Relaxed point defects in GaSiO3 (I41/a)

Each is one defect in a periodic cell, named by the atoms that it adds and removes. Nearby atoms may have rearranged, and its site needn't be the most stable one. Unless it was free, the lattice is the bulk crystal's, which may come from another functional.

One Ga vacancy (Ga15O48Si16, charge -1), relaxed in r2SCAN:
79
Lattice="6.811 6.811 -6.7794 6.811 6.811 6.7794 6.811 -6.811 -6.7794" pbc="T T T"
O 12.188 0.104 -11.931
Si 12.772 1.475 -11.383
O 12.862 1.484 -9.74
O 11.256 -0.796 -8.591
O 17.159 4.832 -8.572
Ga 11.581 0.976 -8.476
O 10.117 1.981 -8.54
Ga 12.718 4.968 -8.46
Ga 14.567 1.7 -8.402
O 8.598 4.133 -8.397
Si 8.766 2.595 -7.974
O 8.801 -4.166 -7.213
O 12.747 1.512 -7.117
O 14.52 5.263 -7.141
O 8.736 2.606 -6.332
Si 8.747 -4.239 -5.572
Si 12.266 1.904 -5.603
O 11.873 3.5 -5.594
Si 14.988 4.898 -5.617
O 15.394 3.316 -5.542
O 8.209 -0.123 -5.183
O 11.012 1.02 -5.159
O 16.216 5.824 -5.175
O 7.469 -5.126 -5.137
O 8.54 -2.719 -5.072
O 6.092 -1.697 -5.071
Ga 9.237 1.326 -5.08
Ga 5.167 2.479 -5.069
Ga 8.351 4.298 -5.08
Ga 17.983 5.46 -5.079
Ga 11.554 7.772 -5.064
O 11.237 5.992 -4.986
Si 7.618 -1.476 -4.6
O 13.514 1.734 -4.578
Si 12.144 4.737 -4.572
O 13.725 5.135 -4.625
Si 15.117 2.046 -4.549
O 12.823 8.305 -3.813
O 8.684 2.501 -3.735
O 4.871 4.263 -3.739
O 11.8 4.251 -3.051
O 7.582 -1.463 -2.957
O 15.528 2.506 -3.029
O 6.918 5.077 -2.275
Si 8.312 2.051 -2.209
Si 5.323 4.745 -2.239
Si 12.798 8.282 -2.173
O 6.723 1.669 -2.14
O 9.437 5.737 -1.928
O 9.211 0.797 -1.77
Ga 8.883 -0.98 -1.704
Ga 2.44 1.315 -1.682
Ga 12.112 2.512 -1.694
Ga 15.217 4.28 -1.726
Ga 11.206 5.454 -1.738
O 14.325 8.517 -1.712
O 11.867 9.499 -1.66
O 4.224 0.999 -1.613
O 12.234 6.905 -1.615
O 12.968 11.918 -1.591
Si 8.209 4.918 -1.277
Si 5.451 1.925 -1.155
O 8.581 3.315 -1.226
O 5.05 3.504 -1.225
Si 11.689 11.036 -1.192
O 11.665 4.19 -0.441
O 7.803 5.453 0.165
O 5.896 1.553 0.371
O 11.625 10.962 0.452
Si 11.627 4.242 1.208
Ga 7.587 2.22 1.722
O 11.84 2.707 1.689
O 10.283 4.865 1.748
Ga 8.737 5.809 1.688
O 3.257 1.937 1.813
O 9.17 7.601 1.771
O 7.62 5.34 3.026
Si 7.659 5.353 4.622
O 8.211 6.706 5.283

One Si vacancy (Ga16O48Si15, charge -4), loosely relaxed in r2SCAN:
79
Lattice="6.811 6.811 -6.7794 6.811 6.811 6.7794 6.811 -6.811 -6.7794" pbc="T T T"
O 12.35 0.135 -11.964
Si 12.684 1.532 -11.234
O 12.652 1.393 -9.623
O 11.19 -0.917 -8.661
O 17.212 4.789 -8.676
O 10.132 1.991 -8.54
Ga 8.489 -2.657 -8.447
Ga 14.235 1.834 -8.327
O 8.68 4.161 -8.308
Ga 11.404 0.795 -8.016
Si 8.797 2.598 -7.943
Ga 12.412 4.166 -7.727
O 8.717 -4.366 -7.171
O 12.972 1.048 -7.053
O 14.602 5.137 -7.034
O 8.705 2.609 -6.307
O 10.626 0.494 -6.158
O 11.755 4.022 -5.909
Si 8.683 -4.152 -5.539
Si 15.068 4.933 -5.5
O 8.494 -2.554 -5.378
O 7.732 -0.044 -5.379
Ga 12.4 0.203 -5.31
Ga 9.13 1.062 -5.334
O 15.591 3.39 -5.323
Ga 18.027 5.591 -5.066
O 16.255 5.933 -5.067
Ga 11.629 8.091 -5.021
O 7.406 -4.898 -4.9
O 5.978 -1.856 -4.86
Ga 8.972 4.132 -4.939
O 11.348 6.343 -4.786
Si 7.511 -1.454 -4.651
Si 12.152 4.952 -4.655
O 13.77 5.236 -4.574
Si 15.128 2.146 -4.354
O 13.567 2.287 -4.049
O 8.95 2.088 -3.764
O 4.958 4.291 -3.831
O 12.855 8.66 -3.756
O 11.696 4.273 -3.231
O 7.782 -1.437 -3.088
O 15.975 2.46 -2.965
Ga 12.207 2.106 -2.69
Si 5.343 4.698 -2.294
O 6.939 5.016 -2.272
O 6.79 1.627 -2.189
Si 8.429 1.859 -2.228
Si 12.812 8.307 -2.158
Ga 11.262 5.343 -1.753
O 9.474 5.733 -1.764
O 12.284 6.853 -1.823
Ga 8.838 -1.142 -1.679
O 14.343 8.538 -1.683
Ga 2.577 1.209 -1.623
O 13.016 11.823 -1.608
O 9.159 0.645 -1.504
O 11.874 9.426 -1.451
O 4.336 0.835 -1.406
O 8.695 3.242 -1.426
O 5.022 3.395 -1.371
Si 8.245 4.811 -1.296
Si 5.554 1.867 -1.16
Si 11.686 11.016 -1.185
O 11.753 4.247 -0.391
O 7.741 5.086 0.198
O 6.016 1.728 0.395
O 11.567 11.081 0.442
Si 11.554 4.198 1.211
O 11.657 2.651 1.737
O 10.214 4.899 1.699
Ga 8.62 5.757 1.651
Ga 11.736 9.373 1.687
Ga 7.783 2.427 1.79
O 8.825 7.567 1.805
O 3.255 2.156 1.851
O 7.661 4.954 2.991
Si 7.687 5.248 4.562
O 8.205 6.701 4.982

One Si vacancy (Ga16O48Si15, charge -3, atomic moments summing to 0.6 μB), loosely relaxed in r2SCAN:
79
Lattice="6.811 6.811 -6.7794 6.811 6.811 6.7794 6.811 -6.811 -6.7794" pbc="T T T"
O 12.266 0.136 -12.004
O 14.233 1.832 -11.718
Si 12.687 1.511 -11.29
O 12.671 1.397 -9.672
O 17.181 4.796 -8.615
O 11.26 -0.888 -8.5
O 10.133 1.944 -8.496
Ga 14.379 1.873 -8.528
Ga 8.491 -2.621 -8.369
O 8.682 4.131 -8.355
Ga 11.524 0.868 -8.059
Si 8.797 2.582 -7.933
Ga 12.358 4.199 -7.733
O 8.755 -4.351 -7.159
O 13.109 1.241 -7.136
O 14.527 5.111 -7.06
O 8.72 2.608 -6.297
O 10.885 0.712 -5.972
O 11.715 3.982 -5.901
Si 8.706 -4.199 -5.522
Si 15.003 4.889 -5.528
O 7.963 -0.077 -5.425
Ga 12.67 0.62 -5.403
O 15.451 3.324 -5.36
O 8.534 -2.609 -5.317
Ga 9.269 1.129 -5.278
Ga 17.984 5.561 -5.073
O 16.206 5.867 -5.109
O 6.045 -1.766 -5.045
Ga 8.887 4.17 -4.953
Ga 11.61 8.014 -5.003
Si 7.576 -1.443 -4.685
O 11.29 6.279 -4.704
Si 12.11 4.894 -4.646
O 13.723 5.19 -4.572
Si 15.052 2.062 -4.404
O 13.431 1.972 -4.237
O 4.869 4.327 -3.764
O 12.865 8.604 -3.771
O 8.984 2.141 -3.721
O 11.691 4.22 -3.191
O 7.732 -1.408 -3.101
O 15.732 2.453 -2.96
Ga 12.12 2.365 -2.264
O 6.941 4.985 -2.284
O 6.789 1.64 -2.178
Si 8.422 1.874 -2.204
Si 5.335 4.71 -2.241
Si 12.815 8.302 -2.159
Ga 11.227 5.397 -1.776
O 9.447 5.748 -1.771
O 12.3 6.845 -1.805
Ga 8.796 -1.141 -1.684
O 14.337 8.534 -1.673
Ga 2.524 1.211 -1.638
O 12.999 11.791 -1.594
O 9.163 0.645 -1.51
O 4.297 0.86 -1.507
O 11.844 9.41 -1.481
O 8.702 3.244 -1.379
O 5.02 3.395 -1.331
Si 8.231 4.813 -1.287
Si 5.524 1.852 -1.175
Si 11.666 10.992 -1.164
O 11.735 4.183 -0.487
O 7.726 5.13 0.198
O 5.967 1.632 0.382
O 11.574 11.026 0.473
Si 11.608 4.215 1.142
O 10.265 4.903 1.633
Ga 7.727 2.33 1.74
O 11.727 2.69 1.699
Ga 8.662 5.715 1.652
O 8.887 7.531 1.787
Ga 11.78 9.363 1.75
O 3.257 2.093 1.888
O 7.623 5.054 2.996
Si 7.671 5.245 4.585
O 8.177 6.677 5.082

Ga in place of one O atom (Ga17O47Si16, charge -3), loosely relaxed in r2SCAN:
80
Lattice="6.811 6.811 -6.7794 6.811 6.811 6.7794 6.811 -6.811 -6.7794" pbc="T T T"
O 12.272 0.023 -11.956
O 14.282 1.713 -11.694
Si 12.721 1.429 -11.361
O 12.612 1.48 -9.727
O 11.159 -0.826 -8.596
O 9.885 1.829 -8.525
Ga 14.268 1.943 -8.487
Ga 12.885 4.739 -8.415
Ga 11.407 0.933 -8.315
O 8.825 4.176 -8.192
Si 8.649 2.599 -7.914
O 8.578 -4.239 -7.196
O 12.75 1.575 -7.165
O 14.614 5.077 -7.125
O 8.452 2.574 -6.279
O 10.746 0.988 -5.87
O 11.671 3.489 -5.71
Si 8.707 -4.278 -5.574
Si 12.127 1.875 -5.616
Si 15.022 4.747 -5.571
O 15.469 3.192 -5.485
O 11.338 6.022 -5.435
O 8.075 -0.173 -5.165
Ga 11.611 7.786 -5.238
O 8.632 -2.744 -5.051
Ga 9.117 1.263 -5.145
Ga 18.015 5.411 -5.074
O 16.23 5.71 -5.128
Ga 5.164 2.386 -5.01
Ga 8.526 4.286 -5.019
O 6.124 -1.902 -4.865
Si 12.054 4.759 -4.754
O 13.676 4.998 -4.705
Si 7.659 -1.566 -4.534
Si 15.369 1.895 -4.44
O 12.687 8.237 -3.819
Ga 13.229 1.184 -3.697
O 8.83 2.378 -3.674
O 5.028 4.286 -3.739
O 11.536 4.493 -3.253
O 7.707 -1.508 -2.901
O 6.691 1.746 -2.267
Si 8.305 2.064 -2.15
Si 5.327 4.791 -2.214
Si 12.625 8.353 -2.209
O 6.892 5.271 -2.124
Ga 11.553 2.24 -2.038
Ga 14.466 3.852 -2.011
O 10.582 -1.638 -1.796
O 14.116 8.799 -1.766
O 11.657 9.586 -1.777
Ga 11.263 5.447 -1.701
O 9.472 5.771 -1.65
O 13.177 11.775 -1.669
Ga 8.939 -0.982 -1.612
Ga 2.55 1.372 -1.602
O 8.996 0.797 -1.481
O 12.158 7.007 -1.511
O 4.309 0.963 -1.405
O 1.552 -0.096 -1.333
Si 5.524 1.973 -1.153
O 8.425 3.373 -1.203
O 5.081 3.533 -1.222
Si 11.773 11.097 -1.219
Si 8.173 4.99 -1.136
O 12.062 4.283 -0.508
O 6.057 1.682 0.354
O 7.772 5.462 0.355
O 11.71 10.982 0.409
Si 11.766 4.145 1.079
O 11.827 2.587 1.516
O 10.371 4.751 1.481
O 3.26 1.868 1.656
Ga 9.007 5.881 1.662
O 9.592 7.601 1.695
Ga 7.273 2.821 1.836
Ga 5.953 5.495 2.337
O 8.073 5.303 3.152
O 9.33 9.287 3.698
Si 7.912 5.363 4.756

Si in place of one O atom (Ga16O47Si17, charge +1, atomic moments summing to 0.6 μB), loosely relaxed in r2SCAN:
80
Lattice="6.811 6.811 -6.7794 6.811 6.811 6.7794 6.811 -6.811 -6.7794" pbc="T T T"
O 12.314 0.003 -11.935
Si 12.734 1.43 -11.368
O 12.757 1.434 -9.722
O 17.243 4.879 -8.686
O 10.133 2.123 -8.582
O 11.232 -0.856 -8.508
Ga 11.469 0.948 -8.439
Ga 14.289 2.06 -8.413
Ga 13.013 4.737 -8.431
Si 8.693 2.663 -8.186
O 8.831 -4.177 -7.184
O 12.693 1.416 -7.062
O 14.716 5.31 -7.137
O 8.494 2.827 -6.553
O 10.579 0.937 -5.674
Si 12.007 1.657 -5.58
Si 15.018 4.876 -5.59
Si 8.739 -4.173 -5.534
O 15.293 3.266 -5.463
O 7.837 -0.044 -5.303
Ga 8.863 1.419 -5.341
O 11.884 3.273 -5.277
O 11.166 5.896 -5.206
O 7.423 -4.981 -5.059
O 8.57 -2.607 -5.135
Ga 5.264 2.407 -5.128
Ga 8.347 4.49 -5.128
Ga 18.028 5.412 -5.06
Ga 11.496 7.699 -5.12
O 16.241 5.723 -4.994
O 6.007 -1.906 -4.912
Ga 14.556 8.396 -4.871
O 13.667 5.163 -4.723
Si 7.535 -1.452 -4.62
Si 12.099 4.741 -4.596
Si 15.359 2.02 -4.414
O 8.589 2.551 -3.879
Si 13.389 0.982 -3.79
O 12.724 7.978 -3.756
O 5.006 4.248 -3.723
O 7.644 -1.382 -2.977
O 16.066 2.533 -3.009
O 11.756 4.522 -2.991
Si 8.391 2.092 -2.318
Si 5.378 4.764 -2.235
O 6.949 5.216 -2.176
O 15.226 10.908 -2.159
O 6.831 1.654 -2.089
Si 12.795 8.244 -2.15
O 9.351 0.872 -1.925
Ga 12.687 3.093 -1.905
O 14.389 8.397 -1.888
Ga 8.997 -0.893 -1.77
Ga 15.196 4.118 -1.764
O 12.073 9.641 -1.794
Ga 2.637 1.315 -1.575
Ga 11.17 5.596 -1.534
O 12.982 12.113 -1.5
O 1.633 -0.155 -1.409
O 4.385 0.954 -1.441
O 8.664 3.378 -1.354
O 9.405 5.92 -1.381
O 12.165 7.052 -1.295
Si 8.176 4.914 -1.154
Si 11.733 11.104 -1.214
Si 5.607 1.912 -1.07
O 5.228 3.527 -1.144
O 11.734 4.147 -0.444
O 7.59 5.166 0.377
O 11.592 10.944 0.414
O 5.981 1.61 0.487
Ga 5.519 4.72 1.071
Si 11.573 4.099 1.221
O 10.179 4.746 1.649
Ga 8.801 5.889 1.608
O 11.684 2.551 1.652
O 9.365 7.617 1.665
O 3.26 1.969 1.812
O 7.38 6.071 3.037
Si 7.624 5.51 4.637

O in place of one Ga atom (Ga15O49Si16, charge -3), loosely relaxed in r2SCAN:
80
Lattice="6.811 6.811 -6.7794 6.811 6.811 6.7794 6.811 -6.811 -6.7794" pbc="T T T"
O 12.284 -0.005 -12.004
Si 12.712 1.422 -11.467
O 12.724 1.469 -9.818
O 9.957 1.981 -9.108
Ga 11.362 1.034 -8.563
Ga 13.026 4.795 -8.628
O 11.2 -0.766 -8.518
Ga 14.146 2.144 -8.485
O 8.82 4.241 -8.349
Si 8.881 2.635 -8.089
O 8.776 -4.023 -7.2
O 12.517 1.649 -7.21
O 14.698 5.237 -7.152
O 9.287 2.276 -6.591
O 7.456 -0.654 -6.151
Si 8.743 -4.199 -5.563
Si 12.269 1.791 -5.574
O 15.571 3.276 -5.607
Si 15.095 4.836 -5.623
O 11.764 3.318 -5.287
O 7.405 -5.015 -5.151
Ga 8.017 2.139 -5.199
O 8.43 -0.017 -5.128
Ga 18.051 5.35 -5.08
O 11.34 5.951 -5.106
Ga 11.583 7.742 -5.139
O 11.399 0.575 -5.031
Ga 5.284 2.2 -4.997
O 16.267 5.77 -5.049
O 8.651 -2.717 -4.918
Ga 11.711 -1.296 -4.849
O 13.693 1.693 -4.799
Si 7.618 -1.465 -4.655
O 13.761 4.964 -4.697
O 6.073 -2.092 -4.584
Si 15.257 2.048 -4.583
Si 12.153 4.696 -4.535
O 12.838 8.245 -3.854
O 5.007 4.325 -3.665
O 9.008 2.372 -3.572
O 15.492 2.605 -3.058
O 7.704 -1.219 -2.979
O 11.872 4.478 -2.931
O 6.772 1.824 -2.181
Si 5.385 4.86 -2.187
O 6.946 5.335 -2.153
Si 12.753 8.473 -2.232
Si 8.397 2.158 -2.12
O 10.581 -1.558 -1.885
O 11.767 9.728 -1.95
Ga 11.867 2.633 -1.805
Ga 8.985 -0.788 -1.667
Ga 2.463 1.485 -1.701
Ga 15.224 4.507 -1.687
O 9.501 5.908 -1.675
O 14.229 8.851 -1.734
O 4.245 1.171 -1.625
Ga 11.281 5.64 -1.57
O 1.499 0.01 -1.485
O 12.195 7.168 -1.507
O 13.151 11.935 -1.418
O 9.108 0.967 -1.291
Si 5.515 2.035 -1.173
O 8.567 3.48 -1.169
Si 8.22 5.079 -1.159
Si 11.746 11.178 -1.219
O 5.167 3.628 -1.138
O 11.827 4.382 -0.303
O 5.951 1.565 0.333
O 7.757 5.521 0.311
O 11.546 10.933 0.369
Si 11.627 4.151 1.316
O 11.679 2.534 1.507
O 3.222 1.824 1.715
Ga 7.67 2.118 1.657
O 10.267 4.768 1.83
Ga 8.778 5.803 1.795
O 9.31 7.545 1.941
O 7.618 5.38 3.128
Si 7.8 5.41 4.731

O in place of one Ga atom (Ga15O49Si16, charge -2, atomic moments summing to 0.6 μB), loosely relaxed in r2SCAN:
80
Lattice="6.811 6.811 -6.7794 6.811 6.811 6.7794 6.811 -6.811 -6.7794" pbc="T T T"
O 12.315 0.012 -12.01
Si 12.691 1.454 -11.461
O 12.717 1.468 -9.816
O 9.927 1.906 -8.969
O 11.17 -0.821 -8.662
Ga 11.381 0.976 -8.566
O 8.769 4.226 -8.568
Ga 13.033 4.793 -8.555
Ga 14.132 2.154 -8.481
Si 8.791 2.66 -8.122
O 8.783 -4.017 -7.216
O 12.538 1.574 -7.222
O 14.657 5.339 -7.126
O 9.057 2.502 -6.551
O 7.477 -0.571 -6.087
Si 8.73 -4.174 -5.575
Si 12.389 1.681 -5.57
O 15.691 3.362 -5.629
Si 15.096 4.887 -5.621
O 11.811 3.184 -5.254
O 7.35 -4.92 -5.177
Ga 7.975 2.071 -5.139
Ga 18.031 5.425 -5.08
O 11.334 5.841 -5.071
O 16.267 5.84 -5.061
Ga 11.487 7.642 -5.11
O 8.375 0.1 -5.037
O 11.627 0.394 -5.02
Ga 5.409 2.565 -5.048
O 8.683 -2.674 -4.949
O 13.871 1.673 -4.914
O 13.772 4.894 -4.679
O 6.079 -2.104 -4.621
Si 7.612 -1.465 -4.639
Si 15.4 2.098 -4.644
Si 12.167 4.585 -4.517
O 12.684 8.258 -3.82
O 5.054 4.267 -3.749
O 8.784 2.585 -3.572
O 15.574 2.584 -3.087
O 7.705 -1.249 -2.97
O 11.896 4.365 -2.914
Si 5.382 4.8 -2.234
O 6.927 5.297 -2.158
Si 12.677 8.401 -2.19
O 6.753 1.713 -2.099
Si 8.34 2.183 -2.091
O 11.671 9.613 -1.794
O 10.505 -1.657 -1.704
Ga 8.971 -0.765 -1.671
O 4.207 1.1 -1.653
Ga 2.428 1.452 -1.685
Ga 12.142 2.609 -1.651
Ga 15.276 4.499 -1.742
O 9.496 5.835 -1.684
O 14.159 8.828 -1.74
Ga 11.27 5.542 -1.598
O 13.097 11.858 -1.599
O 9.233 0.998 -1.47
O 12.21 7.047 -1.501
O 1.445 -0.01 -1.405
Si 5.454 1.967 -1.157
O 5.128 3.569 -1.204
Si 11.735 11.11 -1.191
O 8.473 3.458 -1.078
Si 8.192 5.069 -1.146
O 11.838 4.299 -0.311
O 7.744 5.615 0.306
O 5.822 1.562 0.38
O 11.729 10.946 0.446
Si 11.615 4.142 1.318
O 11.603 2.536 1.563
O 3.145 1.764 1.716
Ga 7.263 2.564 1.739
Ga 8.862 5.94 1.728
O 10.272 4.821 1.786
O 9.521 7.645 1.828
Ga 5.457 5.401 1.947
O 7.612 5.667 3.052
Si 7.764 5.454 4.659
